Relaxed crystal structures

BaPb2TeSe2 (P-3m1), relaxed in r2SCAN+rVV10:
{"group": "P-3m1", "cell": {"a": 4.542, "c": 11.097}, "sites": [["Ba", "1a", 0, 0, 0], ["Se", "2d", "1/3", "2/3", 0.1733], ["Pb", "2d", "2/3", "1/3", 0.3273], ["Te", "1b", 0, 0, 0.5]]}

BaSn2TeSe2 (P-3m1), relaxed in r2SCAN+rVV10:
{"group": "P-3m1", "cell": {"a": 4.476, "c": 10.971}, "sites": [["Ba", "1a", 0, 0, 0], ["Se", "2d", "1/3", "2/3", 0.1787], ["Sn", "2d", "2/3", "1/3", 0.3305], ["Te", "1b", 0, 0, 0.5]]}

Sn2TeSe (R-3m), relaxed in r2SCAN+rVV10:
{"group": "R-3m", "cell": {"a": 4.361, "c": 21.22}, "sites": [["Te", "3a", 0, 0, 0], ["Se", "3b", 0, 0, 0.5], ["Sn", "6c", 0, 0, 0.2444]]}

Sr2Pb2TeSe3 (I4/mmm), relaxed in r2SCAN+rVV10:
{"group": "I4/mmm", "cell": {"a": 6.29, "c": 12.615}, "sites": [["Te", "2a", 0, 0, 0], ["Se", "2b", 0, 0, 0.5], ["Pb", "4c", 0, 0.5, 0], ["Sr", "4e", 0, 0, 0.2595], ["Se", "4d", 0, 0.5, 0.25]]}

Ba3Pb6Te2Se7 (P-31m), relaxed in r2SCAN+rVV10:
{"group": "P-31m", "cell": {"a": 7.824, "c": 11.031}, "sites": [["Ba", "1a", 0, 0, 0], ["Ba", "2c", "1/3", "2/3", 0], ["Se", "1b", 0, 0, 0.5], ["Te", "2d", "1/3", "2/3", 0.5], ["Se", "6k", 0.3361, 0, 0.1755], ["Pb", "6k", 0.6767, 0, 0.3321]]}

Ra3Pb6Te2Se7 (P-31m), relaxed in r2SCAN+rVV10:
{"group": "P-31m", "cell": {"a": 7.9, "c": 11.146}, "sites": [["Ra", "1a", 0, 0, 0], ["Ra", "2c", "1/3", "2/3", 0], ["Se", "1b", 0, 0, 0.5], ["Te", "2d", "1/3", "2/3", 0.5], ["Se", "6k", 0.336, 0, 0.1825], ["Pb", "6k", 0.6767, 0, 0.3355]]}

RaPb2TeSe2 (P-3m1), relaxed in r2SCAN+rVV10:
{"group": "P-3m1", "cell": {"a": 4.586, "c": 11.211}, "sites": [["Ra", "1a", 0, 0, 0], ["Se", "2d", "1/3", "2/3", 0.1803], ["Pb", "2d", "2/3", "1/3", 0.3308], ["Te", "1b", 0, 0, 0.5]]}

RaPb2TeSe2 (P-3m1), relaxed in r2SCAN:
{"group": "P-3m1", "cell": {"a": 4.617, "c": 11.276}, "sites": [["Ra", "1a", 0, 0, 0], ["Se", "2d", "1/3", "2/3", 0.1801], ["Pb", "2d", "2/3", "1/3", 0.3308], ["Te", "1b", 0, 0, 0.5]]}

RaPb2TeSe2 (P-3m1), relaxed in r2SCAN+rVV10:
{"group": "P-3m1", "cell": {"a": 4.585, "c": 22.4}, "sites": [["Se", "1a", 0, 0, 0], ["Ra", "2d", "1/3", "2/3", 0.0918], ["Se", "2d", "2/3", "1/3", 0.182], ["Pb", "2c", 0, 0, 0.2573], ["Te", "2d", "1/3", "2/3", 0.342], ["Pb", "2d", "2/3", "1/3", 0.4264], ["Se", "1b", 0, 0, 0.5]]}

RaPb2TeSe2 (Cmcm), relaxed in r2SCAN+rVV10:
{"group": "Cmcm", "cell": {"a": 13.001, "b": 12.828, "c": 4.834}, "sites": [["Ra", "4c", 0, 0.1212, 0.25], ["Te", "4c", 0, 0.3813, 0.25], ["Pb", "8g", 0.3339, 0.1393, 0.25], ["Se", "8g", 0.3274, 0.363, 0.25]]}
